Relaxed structures: Pm-3m RbCaF3(100) on P42/mnm NiF2(100)

2 cells of RbCaF3(100) on 3 of NiF2(100), with [010] along [010]; the film is strained by +4.1% and +3.4% in the plane and −1.1% along its normal. The learned potential PET-MAD placed the film on the substrate, for up to three pairs of terminations. DFT then relaxed up to 6 Å on each side of the interface, with the rest of the substrate held and the rest of the film rigid, and the same atoms of each slab alone.

The interface (10 Ca, 78 F, 24 Ni and 10 Rb atoms), relaxed in r2SCAN+rVV10:
122
Lattice="0 4.6184 0 -9.1733 0 0 0 0 53.76" pbc="T T F"
F -6.116 1.661 7.199
F -3.059 1.661 7.199
F -0.001 1.661 7.199
Ni -7.645 2.248 8.175
Ni -4.587 2.248 8.175
Ni -1.53 2.248 8.175
F -6.116 3.317 9.026
F -3.059 3.317 9.026
F -0.001 3.317 9.026
F -7.646 0.944 9.616
F -4.588 0.944 9.616
F -1.53 0.944 9.616
Ni -6.117 0.002 10.496
Ni -3.059 0.002 10.496
Ni -0.001 0.002 10.496
F -7.645 3.695 11.382
F -4.587 3.695 11.382
F -1.53 3.695 11.382
F -6.115 1.394 11.891
F -3.058 1.394 11.891
F 0 1.394 11.891
Ni -7.644 2.309 12.784
Ni -4.587 2.309 12.784
Ni -1.529 2.309 12.784
F -6.115 3.22 13.695
F -3.058 3.22 13.695
F 0 3.22 13.695
F -7.644 0.911 14.182
F -4.587 0.911 14.182
F -1.529 0.911 14.182
Ni -6.115 0 15.093
Ni -3.058 0 15.093
Ni 0 0 15.093
F -7.644 3.707 16.004
F -4.587 3.707 16.004
F -1.529 3.707 16.004
F -6.115 1.398 16.491
F -3.058 1.398 16.491
F 0 1.398 16.491
Ni -7.644 2.309 17.402
Ni -4.587 2.309 17.402
Ni -1.529 2.309 17.402
F -6.115 3.22 18.313
F -3.058 3.22 18.313
F 0 3.22 18.313
F -7.644 0.911 18.801
F -4.587 0.911 18.801
F -1.529 0.911 18.801
Ni -6.115 0 19.712
Ni -3.058 0 19.712
Ni 0 0 19.712
F -7.645 3.662 20.573
F -4.592 3.66 20.566
F -1.525 3.663 20.557
F -3.062 1.341 21.168
F -9.155 1.352 21.176
F -6.129 1.351 21.178
Ni -4.607 2.318 22.018
Ni -1.511 2.324 21.999
Ni -7.642 2.344 22.052
F -3.052 3.327 22.736
F -6.121 3.366 22.823
F -0.003 3.376 22.798
F -1.558 1.065 23.55
F -4.578 1.028 23.559
F -7.624 1.084 23.613
Ni -3.051 4.558 24.214
Ni -9.171 0.044 24.348
Ni -6.125 4.606 24.405
F -4.528 3.509 24.936
F -1.552 3.581 24.988
F -7.7 3.585 25.094
F -5.751 0.681 26.274
F -0.189 0.754 26.252
Ca -0.393 2.919 26.828
Ca -5.262 2.813 26.916
F -2.968 2.493 27.18
F -7.438 2.777 27.63
F -0.695 3.306 28.979
F -5.045 3.393 29.017
Rb -7.45 0.505 29.124
Rb -2.83 0.602 29.153
F -5.152 0.768 31.194
F -0.565 0.768 31.194
F -7.445 3.077 31.194
Ca -5.152 3.077 31.194
F -2.858 3.077 31.194
Ca -0.565 3.077 31.194
Rb -7.445 0.768 33.388
Rb -2.858 0.768 33.388
F -5.152 3.077 33.388
F -0.565 3.077 33.388
F -5.152 0.768 35.583
F -0.565 0.768 35.583
F -7.445 3.077 35.583
Ca -5.152 3.077 35.583
F -2.858 3.077 35.583
Ca -0.565 3.077 35.583
Rb -7.445 0.768 37.777
Rb -2.858 0.768 37.777
F -5.152 3.077 37.777
F -0.565 3.077 37.777
F -5.152 0.768 39.971
F -0.565 0.768 39.971
F -7.445 3.077 39.971
Ca -5.152 3.077 39.971
F -2.858 3.077 39.971
Ca -0.565 3.077 39.971
Rb -7.451 0.764 42.116
Rb -2.865 0.764 42.116
F -5.151 3.081 42.162
F -0.565 3.081 42.162
F -5.151 0.768 44.328
F -0.564 0.768 44.328
F -7.447 3.073 44.331
F -2.861 3.073 44.331
Ca -5.154 3.076 44.375
Ca -0.568 3.076 44.375
Rb -7.444 0.766 46.257
Rb -2.857 0.766 46.257
F -5.161 3.08 46.545
F -0.574 3.08 46.545

The strained slab of Pm-3m RbCaF3(100) alone (10 Ca, 30 F and 10 Rb atoms), relaxed in r2SCAN+rVV10:
50
Lattice="0 4.6184 0 -9.1733 0 0 0 0 33.6" pbc="T T F"
F -5.157 0.771 6.983
F -0.571 0.771 6.983
F -7.449 3.08 6.962
Ca -5.156 3.079 6.964
F -2.863 3.08 6.962
Ca -0.569 3.079 6.964
Rb -7.449 0.773 9.055
Rb -2.862 0.773 9.055
F -5.157 3.078 9.091
F -0.571 3.078 9.091
F -5.154 0.77 11.286
F -0.567 0.77 11.286
F -7.447 3.079 11.286
Ca -5.154 3.079 11.286
F -2.86 3.079 11.286
Ca -0.567 3.079 11.286
Rb -7.447 0.77 13.481
Rb -2.86 0.77 13.481
F -5.154 3.079 13.481
F -0.567 3.079 13.481
F -5.154 0.77 15.675
F -0.567 0.77 15.675
F -7.447 3.079 15.675
Ca -5.154 3.079 15.675
F -2.86 3.079 15.675
Ca -0.567 3.079 15.675
Rb -7.447 0.77 17.869
Rb -2.86 0.77 17.869
F -5.154 3.079 17.869
F -0.567 3.079 17.869
F -5.154 0.77 20.064
F -0.567 0.77 20.064
F -7.447 3.079 20.064
Ca -5.154 3.079 20.064
F -2.86 3.079 20.064
Ca -0.567 3.079 20.064
Rb -7.453 0.767 22.209
Rb -2.867 0.767 22.209
F -5.153 3.083 22.254
F -0.567 3.083 22.254
F -5.153 0.771 24.42
F -0.566 0.771 24.42
F -7.449 3.075 24.424
F -2.863 3.075 24.424
Ca -5.156 3.079 24.467
Ca -0.569 3.079 24.467
Rb -7.446 0.768 26.349
Rb -2.859 0.768 26.349
F -5.163 3.082 26.638
F -0.576 3.082 26.638

The interface (10 Ca, 78 F, 24 Ni and 10 Rb atoms), relaxed in r2SCAN+rVV10:
122
Lattice="0 4.6184 0 -9.1733 0 0 0 0 51.84" pbc="T T F"
F -6.116 1.661 6.518
F -3.059 1.661 6.518
F -0.001 1.661 6.518
Ni -7.645 2.248 7.494
Ni -4.587 2.248 7.494
Ni -1.53 2.248 7.494
F -6.116 3.317 8.345
F -3.059 3.317 8.345
F -0.001 3.317 8.345
F -7.646 0.944 8.936
F -4.588 0.944 8.936
F -1.53 0.944 8.936
Ni -6.117 0.002 9.816
Ni -3.059 0.002 9.816
Ni -0.001 0.002 9.816
F -7.645 3.695 10.701
F -4.587 3.695 10.701
F -1.53 3.695 10.701
F -6.115 1.394 11.21
F -3.058 1.394 11.21
F 0 1.394 11.21
Ni -7.644 2.309 12.104
Ni -4.587 2.309 12.104
Ni -1.529 2.309 12.104
F -6.115 3.22 13.015
F -3.058 3.22 13.015
F 0 3.22 13.015
F -7.644 0.911 13.502
F -4.587 0.911 13.502
F -1.529 0.911 13.502
Ni -6.115 0 14.413
Ni -3.058 0 14.413
Ni 0 0 14.413
F -7.644 3.707 15.324
F -4.587 3.707 15.324
F -1.529 3.707 15.324
F -6.115 1.398 15.811
F -3.058 1.398 15.811
F 0 1.398 15.811
Ni -7.644 2.309 16.722
Ni -4.587 2.309 16.722
Ni -1.529 2.309 16.722
F -6.115 3.22 17.633
F -3.058 3.22 17.633
F 0 3.22 17.633
F -7.644 0.911 18.12
F -4.587 0.911 18.12
F -1.529 0.911 18.12
Ni -6.115 0 19.031
Ni -3.058 0 19.031
Ni 0 0 19.031
F -7.644 3.664 19.901
F -4.594 3.653 19.861
F -1.522 3.652 19.86
F -3.058 1.323 20.495
F -9.136 1.352 20.506
F -6.152 1.352 20.507
Ni -4.621 2.322 21.309
Ni -1.494 2.321 21.309
Ni -7.644 2.371 21.419
F -3.058 3.318 22.003
F -6.085 3.401 22.142
F -0.031 3.401 22.141
F -4.569 1.101 22.889
F -1.547 1.1 22.888
F -7.646 1.122 22.986
Ni -3.058 4.572 23.43
Ni -6.078 0.025 23.755
Ni -0.039 0.024 23.755
F -7.645 3.635 24.296
F -4.469 3.631 24.349
F -1.649 3.629 24.349
F -5.818 0.721 25.66
F -0.301 0.72 25.66
Rb -3.063 2.167 25.987
Rb -7.648 2.467 26.447
F -3.062 0.047 27.716
Ca -5.355 0.195 27.822
Ca -0.769 0.194 27.82
F -5.266 2.517 27.99
F -0.856 2.516 27.99
F -7.648 0.151 28.174
F -5.238 0.245 30.014
F -0.88 0.243 30.013
Rb -3.066 2.58 30.077
Rb -7.656 2.535 30.151
F -7.65 0.246 32.202
Ca -5.357 0.246 32.202
F -3.064 0.246 32.202
Ca -0.77 0.246 32.202
F -5.357 2.555 32.202
F -0.77 2.555 32.202
F -5.357 0.246 34.396
F -0.77 0.246 34.396
Rb -7.65 2.555 34.396
Rb -3.064 2.555 34.396
F -7.65 0.246 36.59
Ca -5.357 0.246 36.59
F -3.064 0.246 36.59
Ca -0.77 0.246 36.59
F -5.357 2.555 36.59
F -0.77 2.555 36.59
F -5.357 0.246 38.785
F -0.77 0.246 38.785
Rb -7.65 2.555 38.785
Rb -3.064 2.555 38.785
F -7.65 0.246 40.979
Ca -5.357 0.246 40.979
F -3.064 0.246 40.979
Ca -0.77 0.246 40.979
F -5.357 2.555 40.979
F -0.77 2.555 40.979
F -5.357 0.247 43.176
F -0.771 0.247 43.176
Rb -7.655 2.554 43.202
Rb -3.068 2.554 43.202
F -7.654 0.247 45.305
Ca -5.359 0.245 45.305
F -3.067 0.247 45.305
Ca -0.773 0.245 45.305
F -5.362 2.556 45.286
F -0.776 2.556 45.286

The strained slab of Pm-3m RbCaF3(100) alone (10 Ca, 30 F and 10 Rb atoms), relaxed in r2SCAN+rVV10:
50
Lattice="0 4.6184 0 -9.1733 0 0 0 0 33.6" pbc="T T F"
F -5.344 0.471 6.981
F -0.76 0.477 6.981
Rb -7.644 2.348 7.24
Rb -3.058 2.353 7.243
Ca -5.349 0.21 9.136
Ca -0.762 0.21 9.136
F -7.642 0.169 9.169
F -3.055 0.17 9.174
F -5.347 2.532 9.206
F -0.763 2.533 9.207
F -5.357 0.235 11.344
F -0.766 0.236 11.344
Rb -7.641 2.579 11.386
Rb -3.054 2.576 11.383
F -7.649 0.248 13.531
Ca -5.355 0.248 13.531
F -3.062 0.248 13.531
Ca -0.769 0.248 13.531
F -5.355 2.557 13.531
F -0.769 2.557 13.531
F -5.355 0.248 15.726
F -0.769 0.248 15.726
Rb -7.649 2.557 15.726
Rb -3.062 2.557 15.726
F -7.649 0.248 17.92
Ca -5.355 0.248 17.92
F -3.062 0.248 17.92
Ca -0.769 0.248 17.92
F -5.355 2.557 17.92
F -0.769 2.557 17.92
F -5.355 0.248 20.114
F -0.769 0.248 20.114
Rb -7.649 2.557 20.114
Rb -3.062 2.557 20.114
F -7.649 0.248 22.309
Ca -5.355 0.248 22.309
F -3.062 0.248 22.309
Ca -0.769 0.248 22.309
F -5.355 2.557 22.309
F -0.769 2.557 22.309
F -5.356 0.249 24.506
F -0.769 0.249 24.506
Rb -7.653 2.557 24.531
Rb -3.067 2.557 24.531
F -7.652 0.249 26.634
Ca -5.358 0.247 26.634
F -3.066 0.249 26.634
Ca -0.771 0.247 26.634
F -5.361 2.558 26.616
F -0.774 2.558 26.616
